Relaxed structures: amorphous Ti75Ba25 oxide

A learned potential made each cell by melting and quenching, and DFT then relaxed it at 0 K.

A cell of the glass, with its volume free (Ba9O63Ti27), relaxed in r2SCAN+rVV10:
99
Lattice="10.9188 0 0 0 10.9188 0 0 0 10.9188" pbc="T T T"
O 4.839 1.968 0.275
Ti 5.569 7.851 0.291
O 7.095 3.513 0.559
Ba 8.104 10.535 0.844
O 2.135 2.908 0.922
Ti 4.082 0.397 0.955
O 2.228 10.756 1.027
O 4.074 4.542 1.208
O 5.24 10.03 1.325
O 2.197 6.265 1.412
O 7.155 8.104 1.541
O 0.236 4.647 1.742
Ba 9.762 6.885 1.905
O 4.908 7.257 2.03
O 9.843 2.165 2.055
Ti 2.059 4.427 2.123
O 6.604 1.356 2.302
Ti 7.26 3.028 2.428
Ba 2.705 8.467 2.494
O 9.995 9.547 2.673
O 3.883 0.784 2.82
O 8.664 4.501 2.833
Ti 4.875 5.526 2.763
Ba 0.923 0.775 3.011
Ti 10.254 3.605 2.984
O 5.888 3.97 3.17
Ti 6.457 8.141 3.245
Ti 5.54 0.056 3.408
O 1.493 3.335 3.436
O 7.325 10.078 3.466
O 3.356 5.308 3.639
O 4.998 9.201 3.932
O 0.674 7.284 3.953
O 5.821 6.513 4.126
Ti 9.012 9.553 4.101
O 8.107 7.829 4.202
O 7.955 2.458 4.298
O 9.812 0.313 4.868
Ba 3.626 2.916 4.884
O 10.417 3.206 4.898
O 5.448 0.948 4.972
Ba 7.537 4.998 5.203
Ti 9.047 1.935 5.545
Ti 0.266 7.262 5.613
O 1.451 0.621 5.669
O 10.003 8.936 5.719
O 9.84 5.897 5.918
Ba 3.994 7.147 5.91
O 1.391 5.776 6.263
O 1.522 8.632 6.29
Ti 0.183 10.479 6.334
O 5.847 3.107 6.536
Ti 10.587 4.284 6.488
O 7.667 1.058 6.674
Ti 5.728 1.063 6.772
O 9.137 3.343 6.971
O 1.393 3.2 7.082
O 3.675 4.669 7.108
O 5.752 10.162 7.075
O 3.75 1.359 7.178
O 5.987 5.979 7.16
Ba 7.681 8.225 7.177
O 10.18 0.946 7.346
Ti 2.008 1.467 7.52
Ti 5.448 4.369 7.733
Ti 2.065 5.014 7.843
O 3.735 8.992 7.988
O 1.27 10.54 8.03
Ti 2.007 8.642 8.115
O 10.598 7.957 8.245
Ti 8.566 0.867 8.298
O 0.024 4.952 8.379
O 2.318 6.817 8.438
O 8.314 6.39 8.724
O 8.742 10.069 8.753
O 6.063 0.971 8.864
O 7.089 3.923 8.86
Ti 5.035 10.114 8.85
Ti 10.148 6.362 9.27
O 1.923 1.705 9.367
O 4.806 3.531 9.356
Ti 10.332 9.292 9.589
O 2.487 4.736 9.813
O 6.128 9.033 9.77
O 8.285 1.758 9.858
O 1.429 9.006 9.926
Ti 6.395 2.533 10.014
Ti 7.59 5.295 9.998
O 3.728 10.764 9.988
Ti 1.697 10.889 10.169
Ba 10.688 3.022 10.448
O 10.779 0.075 10.466
Ti 2.342 6.527 10.53
O 0.518 6.648 10.521
O 6.184 6.262 10.637
O 9.247 5.266 10.696
O 3.773 7.729 10.728
O 9.454 8.342 10.688
Ti 3.593 3.428 10.823

A cell of the glass, with its volume free (Ba9O63Ti27), relaxed in r2SCAN+rVV10:
99
Lattice="10.9685 0 0 0 10.9685 0 0 0 10.9685" pbc="T T T"
O 1.384 4.341 0.121
Ti 2.151 8.898 0.075
Ti 0.508 0.67 0.168
Ba 4.107 1.227 0.431
O 3.989 9.628 0.381
O 7.496 10.274 0.423
Ba 3.706 5.659 0.481
O 10.144 5.601 0.579
O 9.499 1.456 0.674
O 5.429 3.697 0.84
O 1.533 1.608 1.367
O 5.363 7.633 1.534
O 0.558 10.326 1.643
Ti 0.491 4.661 1.723
O 2.529 8.025 1.726
Ba 9.783 8.243 1.655
Ti 4.159 9.024 2.136
O 7.876 3.712 2.163
Ti 7.166 10.568 2.164
O 7.016 1.518 2.317
O 7.884 6.429 2.433
O 5.38 10.536 2.372
Ti 8.836 2.043 2.488
O 10.346 3.407 2.475
Ti 6.023 3.375 2.599
O 2.176 4.702 2.637
O 4.401 2.372 2.765
O 8.987 0.039 2.885
Ti 1.52 0.425 2.899
Ti 9.019 5.082 2.905
O 10.738 5.962 2.946
O 5.15 4.99 3.148
Ti 6.439 7.434 3.063
O 7.444 8.937 3.055
O 2.93 10.364 3.108
Ti 3.164 3.458 3.601
O 4.778 8.422 3.903
O 2.139 2.05 3.976
Ba 1.683 7.499 4.257
O 8.827 2.122 4.359
O 10.172 8.642 4.407
O 0.488 0.206 4.462
O 6.222 3.128 4.462
Ti 9.836 10.367 4.468
O 8.734 4.713 4.581
Ba 4.866 0.526 4.798
O 6.434 6.709 4.787
Ti 5.334 5.082 5.042
O 3.786 3.906 5.263
Ba 0.198 3.028 5.409
Ti 7.724 3 5.562
O 1.347 5.252 5.625
O 4.021 6.45 5.58
Ti 5.081 8.13 5.831
O 6.65 9.438 5.877
Ba 8.817 6.818 6.143
O 9.239 10.839 6.109
O 6.653 4.634 6.311
O 3.967 9.374 6.335
O 7.01 1.433 6.561
O 9.056 3.376 6.786
Ti 2.63 5.586 6.77
O 2.098 7.36 7.03
Ti 7.753 10.266 6.985
O 2.167 3.029 7.525
O 5.923 7.189 7.471
O 4.332 4.903 7.644
Ba 2.054 10.895 7.702
O 8.595 8.867 7.865
O 4.549 1.353 7.986
Ti 6.181 5.489 8.029
Ti 3.884 3.148 8.093
O 0.445 9.029 8.073
O 8.146 5.415 8.343
Ti 6.384 1.476 8.366
O 6.204 3.4 8.524
Ti 8.932 3.565 8.575
O 1.87 5.466 8.613
O 10.432 6.791 8.676
Ti 1.375 7.273 8.708
O 6.885 10.687 8.651
O 8.584 1.747 8.847
O 10.536 4.162 8.994
Ti 9.973 8.748 9.109
Ti 1.354 3.602 9.425
O 0.779 1.898 9.695
O 2.898 7.816 9.743
O 3.39 3.294 9.781
O 5.923 5.538 9.893
Ba 6.057 8.43 9.938
Ti 9.313 5.953 9.962
O 9.845 10.448 10.012
O 6.581 1.73 10.328
O 8.649 7.595 10.314
O 1.837 10.627 10.288
Ti 8.438 0.659 10.378
Ti 6.543 3.751 10.386
O 8.291 4.118 10.41
O 0.509 8.189 10.505

A cell of the glass, with its volume free (Ba9O63Ti27), relaxed in r2SCAN+rVV10:
99
Lattice="11.1222 0 0 0 11.1222 0 0 0 11.1222" pbc="T T T"
O 6.357 1.112 0.134
Ti 2.952 6.057 0.078
Ti 2.344 9.056 0.093
O 7.299 6.178 0.246
Ti 10.853 4.391 0.381
Ti 5.342 10.619 0.49
O 3.89 1.013 0.757
O 1.241 1.134 0.891
Ti 8.874 6.854 0.89
O 8.061 3.814 0.995
O 0.772 9.277 0.958
O 4.899 3.314 1.244
O 3.861 9.388 1.159
O 4.464 6.632 1.253
O 6.861 9.882 1.311
O 2.166 7.339 1.574
O 10.339 5.87 1.661
O 0.069 3.52 2.108
O 10.158 0.782 2.26
Ba 7.716 1.652 2.342
Ti 0.592 1.749 2.438
Ti 4.09 2.054 2.395
O 8.168 7.608 2.452
Ti 3.838 7.891 2.483
Ba 6.216 5.214 2.677
Ti 0.916 8.344 2.703
Ti 7.281 9.194 2.991
O 5.172 0.779 3.061
O 2.449 2.177 3.112
Ti 0.118 5.134 3.258
O 10.584 9.357 3.301
O 1.967 4.981 3.357
O 5.361 9.15 3.353
O 2.417 8.822 3.55
O 8.229 10.581 3.662
O 0.356 6.945 3.844
O 4.593 3.451 3.902
O 4.459 6.96 4.021
Ti 10.12 10.946 4.045
O 0.717 0.659 4.065
O 9.93 4.59 4.348
O 7.125 3.193 4.443
O 9.445 1.701 4.58
Ti 4.767 10.626 4.555
Ti 2.809 4.046 4.668
O 7.247 8.653 4.934
O 3.167 0.007 4.973
O 6.861 6.126 5.14
Ti 1.883 1.443 5.336
O 1.273 3.172 5.266
Ti 8.772 3.18 5.255
Ba 9.351 7.234 5.253
Ti 5.696 7.732 5.253
Ti 5.405 2.605 5.391
O 5.728 0.784 5.587
Ba 2.36 7.599 5.845
O 10.262 10.265 5.886
O 3.625 2.401 5.955
O 3.062 5.176 5.972
O 4.803 9.272 5.951
O 8.594 4.82 6.538
O 8.145 2.263 6.778
Ba 7.813 10.756 6.838
O 1.281 0.952 6.931
O 5.847 3.757 6.915
Ti 6.646 5.496 6.864
O 5.439 6.881 7.013
O 1.619 9.508 7.275
Ti 0.212 10.526 7.381
Ba 3.884 11.017 7.799
O 10.142 6.706 7.856
O 10.91 3.93 7.998
Ti 9.433 5.033 8.147
Ti 7.036 2.732 8.172
Ba 2.566 3.939 8.174
O 7.919 8.541 8.28
O 6.32 1.211 8.441
O 10.087 0.764 8.488
O 7.483 5.655 8.556
O 10.518 9.405 8.749
Ti 10.55 2.399 9.026
Ti 9.42 8.038 8.98
O 8.658 3.33 9.108
O 1.229 2.014 9.427
O 3.793 2.036 9.596
Ba 5.69 7.44 9.664
O 6.249 3.619 9.851
O 3.924 5.304 9.995
O 5.22 10.002 10.018
O 2.269 10.542 10.045
O 2.713 7.621 10.16
O 9.588 5.402 10.35
Ti 2.356 1.154 10.561
Ti 7.805 4.485 10.554
Ti 5.186 2.392 10.773
O 10.383 2.746 10.846
O 9.261 8.185 10.894
O 1.381 4.91 11.033
Ba 10.066 10.764 11.072
